Relaxed point defects in Tl2ZrS3 (P21/m)

Each is one defect in a periodic cell, named by the atoms that it adds and removes. Nearby atoms may have rearranged, and its site needn't be the most stable one. Unless it was free, the lattice is the bulk crystal's, which may come from another functional.

Zr in place of one S atom (S23Tl16Zr9, charge +4, atomic moments summing to 1.2 μB), loosely relaxed in r2SCAN+rVV10:
48
Lattice="7.8971 -7.5402 0.0081 -7.8971 -7.5402 -0.0081 -6.5731 0 -10.1954" pbc="T T T"
S -8.861 -2.365 -10.17
S -9.098 -10.43 -9.929
S -1.128 -6.614 -9.904
S -9.154 -7.082 -9.826
Zr -10.561 -8.78 -8.704
Tl -6.155 -10.358 -8.511
Tl -6.025 -6.825 -8.494
Tl -6.25 -2.766 -8.45
Zr -2.16 -8.462 -8.369
Tl 1.467 -6.621 -8.39
Zr -2.068 -4.78 -8.361
Zr -10.457 -5.086 -8
S -8.102 -4.858 -7.595
S -3.353 -10.426 -7.143
S -3.32 -6.631 -7.093
S -3.382 -3.02 -7.097
S -0.192 -8.508 -6.898
S -11.225 -7.129 -6.89
S -0.094 -4.59 -6.907
Tl -5.39 -4.752 -5.156
Tl -5.278 -12.387 -5.109
Tl 2.496 -8.694 -5.12
Tl -5.296 -8.525 -5.114
Tl -1.162 -10.525 -5.027
Tl -1.268 -6.612 -4.899
Tl -1.353 -2.776 -4.934
Tl -9.156 -6.594 -4.727
S -6.38 -10.469 -3.137
S 1.553 -6.743 -3.095
S -6.323 -6.585 -3.116
S 1.459 -10.505 -2.981
S -3.191 -8.653 -3.002
S 4.645 -8.442 -3.018
S -3.076 -12.363 -2.866
S -3.066 -4.745 -2.793
Tl 0.269 -4.856 -1.764
Tl -0.393 -0.902 -1.786
Zr -4.342 -10.542 -1.71
Zr 3.515 -10.224 -1.687
Zr -4.36 -6.837 -1.69
Tl -0.269 -8.574 -1.576
Zr 3.538 -6.63 -1.579
Tl -0.099 -12.35 -1.335
S -5.628 -8.654 -0.289
Zr -2.281 -4.741 -0.333
S 2.518 -8.511 -0.087
S -4.969 -4.753 -0.073
S 2.511 -4.794 -0.068

Zr in place of one S atom (S23Tl16Zr9, charge +6), loosely relaxed in r2SCAN+rVV10:
48
Lattice="7.8971 -7.5402 0.0081 -7.8971 -7.5402 -0.0081 -6.5731 0 -10.1954" pbc="T T T"
S -9.105 -10.388 -10.094
S -9.096 -2.818 -10.096
S -1.008 -6.6 -10.049
S -9.482 -6.589 -9.863
Zr -2.499 -11.818 -8.737
Zr -10.398 -8.911 -8.744
Tl -5.159 -6.614 -8.71
Tl -6.306 -10.204 -8.526
Zr -1.948 -8.404 -8.474
Zr -1.97 -4.8 -8.494
Tl -6.31 -2.987 -8.531
Tl -6.301 -14.126 -8.306
Zr -7.92 -6.581 -8.127
S -3.439 -10.155 -7.275
S -3.454 -3.034 -7.276
S -3.101 -6.604 -7.088
S -0.061 -8.598 -6.984
S -0.09 -4.563 -7.001
S -8.62 -8.446 -6.9
S -8.654 -4.738 -6.894
Tl -5.261 -12.303 -5.173
Tl 2.663 -8.457 -5.172
Tl -5.424 -8.474 -5.138
Tl -5.444 -4.747 -5.135
Tl -1.087 -6.577 -4.891
Tl -1.548 -10.146 -4.811
Tl -1.533 -3.006 -4.817
Tl -9.476 -6.598 -4.595
S -6.504 -10.462 -3.266
S 1.369 -10.294 -3.251
S -6.69 -6.619 -3.174
S 1.521 -6.623 -3.167
S -3.246 -12.188 -2.929
S 4.652 -8.546 -2.917
S -3.404 -8.413 -2.92
S -3.426 -4.767 -2.934
Zr -4.56 -10.366 -1.809
Zr 3.325 -10.361 -1.801
Zr -4.733 -6.592 -1.778
Zr 3.488 -6.592 -1.729
Tl -0.257 -4.788 -1.653
Tl -0.425 -12.14 -1.638
Tl -0.212 -8.412 -1.583
Tl -0.428 -1.073 -1.642
S 2.229 -12.207 -0.171
S -5.666 -8.546 -0.179
S 2.557 -8.439 -0.15
S 2.499 -4.759 -0.165

Zr in place of one S atom (S23Tl16Zr9, charge -2), loosely relaxed in r2SCAN+rVV10:
48
Lattice="7.8971 -7.5402 0.0081 -7.8971 -7.5402 -0.0081 -6.5731 0 -10.1954" pbc="T T T"
S -8.925 -10.343 -10.186
S -9.088 -6.596 -10.069
S -9.102 -2.984 -9.972
S -0.86 -6.794 -9.922
Zr -2.114 -4.757 -8.865
Tl -6.304 -10.325 -8.702
Zr -10.037 -8.607 -8.587
Tl -6.297 -6.618 -8.55
Zr -10.104 -4.842 -8.455
Tl -6.296 -2.901 -8.478
Zr -2.107 -8.517 -8.42
Tl 1.65 -6.817 -8.318
S -3.275 -2.935 -7.388
S -3.241 -6.597 -7.323
S -3.381 -10.44 -7.2
S -11.198 -6.75 -7.23
S -0.132 -4.729 -7.168
S -8.047 -8.548 -7.082
S -8.121 -4.808 -6.975
S -0.201 -8.627 -6.825
Tl -5.279 -12.252 -5.734
Tl -5.106 -8.208 -5.275
Tl -5.401 -4.272 -5.187
Tl -1.265 -2.898 -5.169
Tl -1.169 -6.493 -5.084
Tl -9.164 -6.756 -5.015
Tl -1.434 -10.508 -4.893
Tl 2.382 -8.03 -4.534
S -6.168 -10.317 -3.596
S -6.395 -6.569 -3.206
S -3.579 -12.533 -3.1
S -3.398 -4.742 -2.963
S 1.3 -10.259 -2.934
S 4.677 -8.736 -2.89
S -3.153 -8.466 -2.937
Zr 1.678 -5.111 -2.619
Tl -0.129 -1.235 -1.894
Tl -0.328 -12.343 -1.712
Zr -4.348 -10.483 -1.654
Zr -4.447 -6.718 -1.698
Tl -0.989 -4.496 -1.703
Zr 3.351 -10.449 -1.576
Tl 0.118 -7.819 -1.627
Zr 3.858 -6.832 -1.421
S 2.483 -4.897 -0.28
S -5.456 -8.606 -0.208
S 2.362 -12.381 -0.09
S 2.537 -8.534 -0.033

Zr in place of one S atom (S23Tl16Zr9, charge -4), loosely relaxed in r2SCAN+rVV10:
48
Lattice="7.8971 -7.5402 0.0081 -7.8971 -7.5402 -0.0081 -6.5731 0 -10.1954" pbc="T T T"
S -4.371 -12.003 -10.169
S -12.436 -8.69 -10.114
S -1.038 -6.51 -10.12
S -8.987 -10.048 -10.035
S -8.938 -2.673 -9.958
Zr -9.98 -4.904 -8.944
Zr -2.094 -4.467 -8.678
Tl -6.274 -13.998 -8.566
Tl -6.173 -9.917 -8.485
Zr -10.33 -8.413 -8.53
Zr -2.113 -8.372 -8.468
Tl -7.016 -6.749 -8.545
Tl -6.206 -3.256 -8.488
S -3.252 -6.468 -7.369
S -3.25 -10.26 -7.317
S -11.355 -6.425 -7.339
S -3.46 -2.971 -7.231
S -0.036 -8.431 -7.055
S -8.238 -4.758 -7.059
S -0.093 -4.571 -7.108
S -8.473 -8.567 -6.662
Tl -5.178 -12.015 -5.255
Tl 2.848 -8.524 -5.303
Tl -5.724 -8.309 -5.323
Tl -1.264 -10.284 -5.198
Tl -1.206 -6.54 -5.22
Tl -9.421 -6.455 -5.035
Tl -1.452 -3.06 -4.988
Tl -4.531 -5.175 -4.606
S 1.858 -10.504 -3.31
S 1.743 -6.569 -3.346
S -6.369 -10.307 -3.22
S -6.735 -6.531 -3.146
S -3.192 -12.071 -2.891
S 4.731 -8.529 -2.934
S -3.548 -8.214 -2.863
Tl 0.16 -8.571 -2.203
Tl -0.32 -12.026 -1.718
Zr 3.655 -6.552 -1.701
Tl -0.037 -4.844 -1.732
Tl -0.429 -1.074 -1.71
Zr -4.403 -10.225 -1.573
Zr 3.635 -10.469 -1.508
S -2.996 -5.17 -1.503
Zr -4.97 -6.744 -1.268
Zr -2.243 -7.544 -0.737
S 2.568 -8.437 -0.231
S 2.522 -4.738 -0.198

Zr in place of one S atom (S23Tl16Zr9, charge +3, atomic moments summing to 0.6 μB), loosely relaxed in r2SCAN+rVV10:
48
Lattice="7.8971 -7.5402 0.0081 -7.8971 -7.5402 -0.0081 -6.5731 0 -10.1954" pbc="T T T"
S -8.86 -2.322 -10.174
S -9.092 -10.424 -9.922
S -1.132 -6.609 -9.912
S -9.197 -7.029 -9.766
Zr -10.586 -8.753 -8.704
Tl -6.084 -10.381 -8.536
Tl -6.099 -6.839 -8.494
Tl -6.243 -2.765 -8.457
Zr -2.178 -8.454 -8.369
Tl 1.46 -6.609 -8.4
Zr -2.056 -4.759 -8.361
Zr -10.392 -5.188 -8.019
S -8.043 -4.858 -7.566
S -3.304 -10.473 -7.2
S -3.349 -6.626 -7.103
S -3.383 -3.041 -7.081
S -0.192 -8.489 -6.898
S -0.083 -4.581 -6.9
S -11.243 -7.19 -6.841
Tl -5.413 -4.75 -5.153
Tl -5.247 -12.376 -5.121
Tl -1.153 -10.546 -5.074
Tl 2.479 -8.72 -5.11
Tl -5.262 -8.545 -5.138
Tl -1.291 -6.601 -4.917
Tl -1.382 -2.787 -4.927
Tl -9.187 -6.596 -4.724
S -6.376 -10.473 -3.125
S 1.559 -6.737 -3.107
S -6.303 -6.606 -3.141
S -3.177 -8.653 -3.001
S 4.641 -8.441 -3.024
S -3.08 -12.351 -2.859
S 1.411 -10.482 -2.949
S -3.089 -4.732 -2.799
Tl -0.395 -0.909 -1.81
Zr -4.337 -10.52 -1.69
Zr 3.507 -10.226 -1.682
Zr -4.345 -6.832 -1.682
Tl 0.248 -4.875 -1.731
Tl -0.289 -8.544 -1.559
Zr 3.544 -6.637 -1.58
Tl -0.063 -12.378 -1.344
S -5.653 -8.635 -0.3
Zr -2.272 -4.698 -0.311
S 2.508 -8.496 -0.087
S 2.526 -4.787 -0.067
S -4.95 -4.741 -0.085

Zr in place of one S atom (S23Tl16Zr9, charge +1, atomic moments summing to 0.6 μB), loosely relaxed in r2SCAN+rVV10:
48
Lattice="7.8971 -7.5402 0.0081 -7.8971 -7.5402 -0.0081 -6.5731 0 -10.1954" pbc="T T T"
S -9.011 -10.279 -10.067
S -9.08 -6.535 -10.108
S -9.086 -2.766 -10.107
S -0.95 -6.511 -9.869
Tl -6.375 -2.836 -8.746
Tl -6.253 -10.331 -8.558
Zr -2.172 -8.453 -8.562
Tl -6.304 -6.481 -8.581
Zr -10.066 -4.631 -8.551
Zr -10.013 -8.402 -8.536
Tl -6.181 -14.019 -8.416
Zr -2.094 -4.658 -8.386
S -3.406 -10.324 -7.327
S -11.222 -6.544 -7.274
S -3.304 -2.733 -7.255
S -3.329 -6.538 -7.242
S -0.21 -8.459 -7.074
S -8.014 -8.374 -7.103
S -8.086 -4.632 -7.1
S -0.134 -4.574 -6.91
Tl 2.631 -8.586 -5.75
Tl -5.311 -8.62 -5.27
Tl -5.202 -4.806 -5.2
Tl -1.402 -10.328 -5.119
Tl -9.205 -6.52 -5.085
Tl -1.249 -6.549 -5.031
Tl -1.288 -2.658 -5
Tl 2.39 -5.324 -4.599
S -6.393 -10.516 -3.236
S 1.381 -10.438 -3.249
S -6.463 -6.634 -3.221
S 4.335 -8.284 -3.059
S -3.176 -12.109 -2.962
S -3.308 -8.421 -3.011
S -3.247 -4.67 -3.007
Zr 1.741 -8.074 -2.674
Zr -4.512 -6.501 -1.753
Tl 0.127 -5.051 -1.763
Tl -0.267 -1.099 -1.763
Tl -0.297 -12.29 -1.657
Zr -4.466 -10.294 -1.682
Zr 3.462 -10.34 -1.684
Tl -1.038 -8.398 -1.519
Zr 3.901 -6.35 -1.421
S 2.47 -8.301 -0.261
S 2.424 -12.207 -0.185
S -5.466 -8.416 -0.195
S 2.583 -4.619 -0.11

Zr in place of one S atom (S23Tl16Zr9, charge +5, atomic moments summing to 0.7 μB), loosely relaxed in r2SCAN+rVV10:
48
Lattice="7.8971 -7.5402 0.0081 -7.8971 -7.5402 -0.0081 -6.5731 0 -10.1954" pbc="T T T"
S -8.87 -2.342 -10.169
S -9.086 -10.432 -9.939
S -9.122 -7.089 -9.899
S -1.135 -6.614 -9.891
Zr -10.534 -8.781 -8.726
Tl -6.149 -10.374 -8.501
Tl -6.009 -6.845 -8.473
Tl -6.218 -2.747 -8.455
Tl 1.469 -6.628 -8.376
Zr -2.063 -4.776 -8.35
Zr -2.169 -8.445 -8.336
Zr -2.593 -12.591 -7.962
S -8.112 -4.842 -7.664
S -3.369 -10.402 -7.106
S -3.319 -6.616 -7.069
S -3.376 -2.997 -7.11
S -0.2 -8.518 -6.892
S -11.186 -7.14 -6.903
S -0.089 -4.585 -6.898
Tl -5.357 -4.747 -5.236
Tl -5.294 -12.406 -5.094
Tl 2.495 -8.666 -5.131
Tl -5.315 -8.561 -5.145
Tl -1.141 -10.549 -5.042
Tl -1.306 -2.759 -4.95
Tl -1.25 -6.612 -4.882
Tl -9.175 -6.601 -4.71
S -6.324 -6.578 -3.165
S -6.395 -10.482 -3.108
S 1.544 -6.749 -3.068
S 1.459 -10.544 -3.019
S -3.223 -8.647 -3.032
S 4.62 -8.462 -3.009
S -3.08 -12.371 -2.847
S -3.022 -4.75 -2.722
Zr -4.389 -6.815 -1.786
Tl -0.395 -0.898 -1.786
Zr -4.348 -10.552 -1.713
Zr 3.458 -10.235 -1.711
Tl 0.268 -4.875 -1.724
Tl -0.282 -8.603 -1.587
Zr 3.536 -6.641 -1.567
Tl -0.164 -12.354 -1.33
S -5.623 -8.596 -0.282
Zr -2.242 -4.697 -0.223
S 2.515 -8.542 -0.08
S -4.97 -4.763 -0.066
S 2.53 -4.785 -0.057

Zr in place of one S atom (S23Tl16Zr9, charge -1, atomic moments summing to 0.5 μB), loosely relaxed in r2SCAN+rVV10:
48
Lattice="7.8971 -7.5402 0.0081 -7.8971 -7.5402 -0.0081 -6.5731 0 -10.1954" pbc="T T T"
S -8.935 -10.339 -10.164
S -9.073 -6.598 -10.079
S -9.092 -2.957 -9.993
S -0.881 -6.785 -9.903
Zr -2.121 -4.758 -8.833
Tl -6.287 -10.338 -8.687
Zr -10.041 -8.609 -8.573
Tl -6.289 -6.624 -8.539
Zr -10.087 -4.828 -8.471
Tl -6.29 -2.884 -8.452
Zr -2.104 -8.523 -8.395
Tl 1.668 -6.822 -8.362
S -3.28 -2.932 -7.368
S -3.245 -6.6 -7.3
S -3.378 -10.442 -7.2
S -11.208 -6.727 -7.244
S -0.12 -4.733 -7.19
S -8.05 -8.534 -7.083
S -8.112 -4.797 -6.998
S -0.195 -8.619 -6.814
Tl -5.282 -12.269 -5.733
Tl -5.109 -8.239 -5.247
Tl -5.401 -4.295 -5.204
Tl -1.243 -2.905 -5.186
Tl -1.155 -6.487 -5.094
Tl -9.171 -6.74 -5.035
Tl -1.431 -10.511 -4.901
Tl 2.403 -8.079 -4.619
S -6.229 -10.312 -3.487
S -6.438 -6.609 -3.176
S -3.583 -12.533 -3.112
S 1.307 -10.24 -2.952
S -3.437 -4.757 -2.989
S 4.685 -8.726 -2.896
S -3.155 -8.465 -2.943
Zr 1.684 -5.119 -2.629
Tl -0.157 -1.146 -1.796
Tl -0.32 -12.292 -1.71
Zr -4.31 -10.479 -1.667
Tl 0.164 -7.87 -1.689
Zr -4.474 -6.722 -1.695
Tl -1.06 -4.556 -1.702
Zr 3.362 -10.435 -1.583
Zr 3.879 -6.826 -1.422
S 2.476 -4.89 -0.289
S -5.445 -8.623 -0.206
S 2.373 -12.375 -0.1
S 2.548 -8.528 -0.035

Zr in place of one S atom (S23Tl16Zr9, charge -3, atomic moments summing to 0.6 μB), relaxed in r2SCAN+rVV10:
48
Lattice="7.8971 -7.5402 0.0081 -7.8971 -7.5402 -0.0081 -6.5731 0 -10.1954" pbc="T T T"
S -4.36 -12.034 -10.186
S -12.399 -8.678 -10.145
S -1.045 -6.527 -10.108
S -9.004 -10.051 -10.048
S -8.959 -2.691 -9.951
Zr -9.974 -4.92 -8.949
Zr -2.09 -4.477 -8.67
Tl -6.282 -14.032 -8.558
Tl -7.062 -6.747 -8.567
Tl -6.154 -9.961 -8.461
Zr -10.314 -8.408 -8.515
Tl -6.216 -3.214 -8.491
Zr -2.125 -8.384 -8.449
S -3.256 -6.463 -7.361
S -3.254 -10.271 -7.302
S -11.359 -6.435 -7.345
S -3.449 -2.963 -7.233
S -8.214 -4.764 -7.066
S -0.085 -4.578 -7.122
S -0.058 -8.43 -7.036
S -8.44 -8.548 -6.693
Tl -5.156 -12.014 -5.264
Tl 2.832 -8.534 -5.299
Tl -5.723 -8.278 -5.282
Tl -1.252 -10.306 -5.186
Tl -1.196 -6.525 -5.201
Tl -9.441 -6.456 -5.041
Tl -1.425 -3.052 -5.005
Tl -4.565 -5.11 -4.672
S 1.811 -10.485 -3.291
S 1.747 -6.565 -3.346
S -6.366 -10.306 -3.214
S -6.77 -6.512 -3.127
S -3.189 -12.08 -2.887
S 4.731 -8.545 -2.934
S -3.536 -8.218 -2.875
Tl 0.264 -8.552 -2.109
Tl -0.368 -12.002 -1.667
Zr 3.653 -6.568 -1.697
Tl -0.015 -4.807 -1.729
Tl -0.457 -1.082 -1.673
Zr -4.409 -10.246 -1.594
S -2.981 -5.176 -1.57
Zr 3.644 -10.492 -1.525
Zr -4.994 -6.716 -1.325
Zr -2.236 -7.527 -0.758
S 2.563 -8.457 -0.236
S 2.524 -4.743 -0.199

Zr in place of one Tl atom (S24Tl15Zr9, charge +3), loosely relaxed in r2SCAN+rVV10:
48
Lattice="7.8971 -7.5402 0.0081 -7.8971 -7.5402 -0.0081 -6.5731 0 -10.1954" pbc="T T T"
S -1.082 -6.602 -10.077
S -8.998 -10.31 -10.019
S -9.113 -6.611 -9.975
S -8.984 -2.887 -10.038
Tl -6.376 -14.125 -8.564
Zr -10.154 -8.591 -8.636
Zr -10.128 -4.618 -8.642
Tl -6.128 -10.268 -8.528
Zr -2.078 -8.466 -8.543
Zr -2.092 -4.74 -8.535
Tl -6.137 -2.934 -8.528
Tl -6.16 -6.604 -8.433
S -3.329 -10.331 -7.289
S -3.281 -6.61 -7.279
S -3.333 -2.879 -7.272
S -0.073 -8.539 -7.123
S -11.293 -6.596 -7.128
S -0.086 -4.635 -7.114
S -8.328 -8.314 -6.656
S -8.33 -4.851 -6.67
Zr -9.507 -6.58 -5.506
Tl -5.366 -12.201 -5.178
Tl 2.538 -8.562 -5.178
Tl -5.279 -8.476 -5.102
Tl -1.191 -6.586 -5.111
Tl -5.284 -4.746 -5.112
Tl -1.396 -10.104 -4.921
Tl -1.342 -3.055 -4.912
S -6.565 -6.614 -3.172
S 1.56 -6.618 -3.192
S -3.068 -12.314 -3.142
S -6.361 -10.388 -3.11
S 1.515 -10.388 -3.119
S 4.833 -8.451 -3.144
S -3.252 -8.421 -2.911
S -3.272 -4.777 -2.925
Zr -4.348 -10.403 -1.751
Zr 3.559 -6.619 -1.776
Zr 3.526 -10.346 -1.74
Zr -4.512 -6.603 -1.69
Tl -0.313 -12.215 -1.583
Tl -0.215 -8.434 -1.624
Tl -0.234 -4.789 -1.639
Tl -0.331 -1.008 -1.606
S 2.574 -8.459 -0.239
S 2.583 -4.753 -0.249
S 2.45 -12.2 -0.131
S -5.47 -8.537 -0.129

Zr in place of one Tl atom (S24Tl15Zr9, charge +2, atomic moments summing to 0.6 μB), relaxed in r2SCAN+rVV10:
48
Lattice="7.8971 -7.5402 0.0081 -7.8971 -7.5402 -0.0081 -6.5731 0 -10.1954" pbc="T T T"
S -1.055 -6.604 -10.113
S -9.007 -2.875 -10.056
S -9.004 -10.283 -10.014
S -9.102 -6.586 -9.936
Tl -6.378 -14.12 -8.558
Zr -2.088 -8.444 -8.567
Zr -2.081 -4.707 -8.562
Zr -10.155 -4.599 -8.648
Tl -6.237 -10.229 -8.52
Tl -6.189 -2.967 -8.516
Zr -10.104 -8.495 -8.438
Tl -6.324 -6.624 -8.359
S -3.364 -10.281 -7.325
S -3.273 -6.591 -7.312
S -11.329 -6.538 -7.181
S -3.324 -2.903 -7.25
S -0.09 -8.558 -7.121
S -0.072 -4.641 -7.114
S -8.304 -4.771 -6.756
S -8.236 -8.346 -6.629
Zr -9.509 -6.491 -5.566
Tl -5.302 -12.156 -5.211
Tl 2.545 -8.594 -5.188
Tl -1.198 -6.604 -5.154
Tl -5.288 -4.768 -5.093
Tl -5.283 -8.477 -5.022
Tl -1.513 -10.155 -4.929
Tl -1.316 -3.056 -4.916
S -2.721 -12.883 -3.537
S 1.643 -6.586 -3.245
S -6.319 -10.396 -3.066
S 1.44 -10.386 -3.141
S -6.502 -6.583 -3.118
S -3.14 -1.161 -3.094
S -3.262 -4.783 -2.915
S -3.254 -8.426 -2.799
Zr 3.666 -6.686 -1.858
Tl -0.391 -12.218 -1.66
Zr 3.443 -10.371 -1.719
Tl -0.341 -1.001 -1.68
Tl -0.201 -8.385 -1.648
Zr -4.487 -6.516 -1.645
Tl -0.135 -4.797 -1.638
Zr -4.49 -10.109 -1.417
S 2.574 -8.432 -0.276
S 2.681 -4.787 -0.325
S 2.381 -12.216 -0.101
S -5.554 -8.428 -0.014

Tl in place of one S atom (S23Tl17Zr8, charge +1), relaxed in r2SCAN+rVV10:
48
Lattice="7.8971 -7.5402 0.0081 -7.8971 -7.5402 -0.0081 -6.5731 0 -10.1954" pbc="T T T"
S -8.989 -10.339 -10.064
S -9.103 -6.519 -10.045
S -9.216 -2.778 -9.993
S -1.014 -6.639 -9.901
Tl -6.354 -2.897 -8.722
Tl -6.151 -14.23 -8.567
Tl -6.259 -10.315 -8.614
Zr -9.984 -8.476 -8.545
Tl -6.306 -6.45 -8.496
Zr -10.119 -4.703 -8.512
Zr -2.309 -8.492 -8.423
Zr -2.034 -4.669 -8.424
S -11.278 -6.642 -7.265
S -3.489 -10.38 -7.196
S -3.37 -6.484 -7.186
S -3.165 -2.814 -7.246
S -7.986 -8.406 -7.1
S -0.368 -8.464 -6.972
S -0.025 -4.703 -7.019
S -8.154 -4.649 -7.043
Tl 2.328 -8.965 -5.926
Tl -5.091 -12.261 -5.347
Tl -5.29 -8.44 -5.141
Tl -9.243 -6.621 -5.058
Tl -1.37 -6.503 -5.06
Tl -1.388 -10.378 -4.99
Tl -5.373 -4.652 -5.035
Tl -1.175 -2.763 -5.047
Tl 1.696 -7.21 -3.607
S -6.331 -10.516 -3.208
S 1.323 -10.13 -3.062
S -6.485 -6.618 -3.136
S 4.443 -8.376 -2.955
S -3.251 -12.31 -2.92
S -3.226 -8.424 -2.931
S -3.312 -4.605 -2.895
Tl -0.335 -12.231 -1.669
Zr -4.389 -10.345 -1.708
Zr -4.488 -6.525 -1.685
Tl -0.24 -1.153 -1.708
Zr 3.376 -10.284 -1.64
Tl -0.023 -4.859 -1.536
Tl -0.561 -8.361 -1.427
Zr 3.769 -6.543 -1.339
S -5.425 -8.498 -0.192
S 2.357 -12.241 -0.142
S 2.408 -8.369 -0.085
S 2.594 -4.675 -0.1

Tl in place of one S atom (S23Tl17Zr8, charge +3), loosely relaxed in r2SCAN+rVV10:
48
Lattice="7.8971 -7.5402 0.0081 -7.8971 -7.5402 -0.0081 -6.5731 0 -10.1954" pbc="T T T"
S -9.046 -10.392 -10.072
S -9.084 -6.595 -10.083
S -9.129 -2.821 -10.03
S -0.919 -6.634 -9.877
Tl -6.293 -10.341 -8.641
Tl -6.325 -2.852 -8.591
Tl -6.113 -14.203 -8.534
Zr -10.036 -8.516 -8.548
Tl -6.27 -6.581 -8.55
Zr -10.067 -4.75 -8.528
Zr -2.137 -8.517 -8.391
Zr -2.113 -4.676 -8.428
S -3.403 -10.391 -7.256
S -11.232 -6.639 -7.278
S -3.308 -6.586 -7.177
S -3.36 -2.827 -7.249
S -8.058 -8.484 -7.114
S -8.098 -4.711 -7.085
S -0.155 -8.519 -6.965
S -0.106 -4.7 -7.046
Tl -4.951 -12.198 -5.527
Tl -5.319 -8.505 -5.194
Tl 2.753 -8.522 -5.234
Tl -5.406 -4.699 -5.176
Tl -9.166 -6.637 -5.068
Tl -1.337 -6.576 -5.113
Tl -1.239 -2.809 -5.071
Tl -1.304 -10.42 -5.009
S -6.385 -10.618 -3.226
S 1.385 -10.188 -3.158
S -6.478 -6.654 -3.189
S -3.279 -12.381 -2.96
S -3.274 -8.51 -2.967
Tl 1.373 -5.908 -3.027
S -3.355 -4.681 -2.977
S 4.605 -8.465 -2.916
Tl -0.263 -12.246 -1.718
Zr -4.417 -10.427 -1.715
Zr 3.34 -10.321 -1.692
Zr -4.523 -6.614 -1.707
Tl -0.216 -1.067 -1.738
Tl -0.595 -8.475 -1.591
Tl -0.987 -4.57 -1.444
Zr 3.925 -6.655 -1.319
S 2.406 -12.266 -0.171
S -5.445 -8.541 -0.212
S 2.529 -4.83 -0.192
S 2.501 -8.391 -0.129

Tl in place of one S atom (S23Tl17Zr8, charge -1), loosely relaxed in r2SCAN+rVV10:
48
Lattice="7.8971 -7.5402 0.0081 -7.8971 -7.5402 -0.0081 -6.5731 0 -10.1954" pbc="T T T"
S -9.088 -6.59 -10.052
S -9.05 -10.385 -10.049
S -9.148 -2.817 -9.975
S -1.046 -6.647 -9.938
Tl -6.286 -10.345 -8.694
Tl -6.25 -6.497 -8.626
Tl -6.239 -14.252 -8.508
Zr -10.016 -8.539 -8.53
Zr -2.296 -8.465 -8.526
Zr -10.095 -4.713 -8.526
Zr -2.099 -4.73 -8.484
Tl -6.259 -2.748 -8.408
S -3.488 -10.407 -7.257
S -11.246 -6.647 -7.268
S -3.472 -6.557 -7.315
S -3.233 -2.849 -7.215
S -7.977 -8.448 -7.13
S -8.098 -4.676 -7.07
S -0.017 -4.699 -7.11
S -0.413 -8.422 -6.967
Tl 2.294 -8.516 -5.456
Tl -5.062 -12.383 -5.261
Tl -1.349 -10.339 -5.057
Tl -5.297 -8.506 -5.142
Tl -9.15 -6.631 -5.102
Tl -5.262 -4.62 -5.09
Tl -1.178 -2.856 -5.087
Tl -1.392 -6.429 -4.973
S -6.353 -10.577 -3.202
S 1.493 -10.224 -3.143
Tl 1.25 -6.727 -3.128
S -6.443 -6.619 -3.133
S -3.116 -12.246 -2.986
S -3.226 -8.455 -2.97
S 4.79 -8.524 -2.941
S -3.211 -4.68 -2.879
Tl -0.239 -12.181 -1.67
Zr -4.409 -10.385 -1.696
Zr 3.493 -10.311 -1.676
Zr -4.44 -6.567 -1.685
Tl -0.615 -8.575 -1.551
Zr 3.855 -6.603 -1.624
Tl -0.225 -1.132 -1.641
Tl -0.206 -4.65 -1.244
S 2.465 -8.389 -0.253
S 2.426 -12.254 -0.169
S -5.402 -8.521 -0.19
S 2.651 -4.724 -0.176

Tl in place of one S atom (S23Tl17Zr8, charge -3), relaxed in r2SCAN+rVV10:
48
Lattice="7.8971 -7.5402 0.0081 -7.8971 -7.5402 -0.0081 -6.5731 0 -10.1954" pbc="T T T"
S -9.016 -10.422 -10.071
S -1.237 -6.615 -10.083
S -8.998 -2.794 -10.074
S -9.04 -6.605 -9.989
Tl -6.234 -14.072 -8.676
Zr -2.154 -8.505 -8.571
Tl -6.295 -6.561 -8.555
Tl -6.242 -10.454 -8.545
Zr -10.016 -8.537 -8.5
Zr -10.072 -4.679 -8.524
Zr -2.164 -4.719 -8.548
Tl -6.253 -2.714 -8.464
S -3.373 -10.287 -7.252
S -3.377 -6.615 -7.267
S -3.325 -2.92 -7.22
S -7.933 -8.521 -7.087
S -0.171 -8.403 -7.078
S -0.164 -4.751 -7.068
S -7.993 -4.647 -7.08
Tl -3.697 -14.151 -7.002
Tl -5.224 -12.152 -5.306
Tl 2.694 -8.641 -5.306
Tl -9.167 -6.577 -5.176
Tl -1.28 -10.361 -5.107
Tl -5.287 -8.565 -5.102
Tl -1.335 -6.583 -5.105
Tl -5.338 -4.691 -5.094
Tl -1.242 -2.793 -5.082
S 1.489 -6.644 -3.253
S -6.338 -6.636 -3.088
S 1.411 -10.428 -3.028
S -6.47 -10.344 -2.998
S 4.645 -8.502 -2.959
S -3.279 -12.228 -2.95
S -3.191 -8.515 -2.916
S -3.209 -4.707 -2.941
Zr 3.451 -6.597 -1.753
Zr -4.353 -6.616 -1.653
Tl -0.246 -4.778 -1.671
Tl -0.313 -12.362 -1.631
Zr -4.424 -10.356 -1.609
Zr 3.491 -10.372 -1.632
Tl -0.257 -8.479 -1.643
Tl -0.305 -0.877 -1.581
S 2.523 -12.249 -0.175
S 2.443 -8.476 -0.173
S 2.441 -4.729 -0.163
S -5.387 -8.47 -0.135
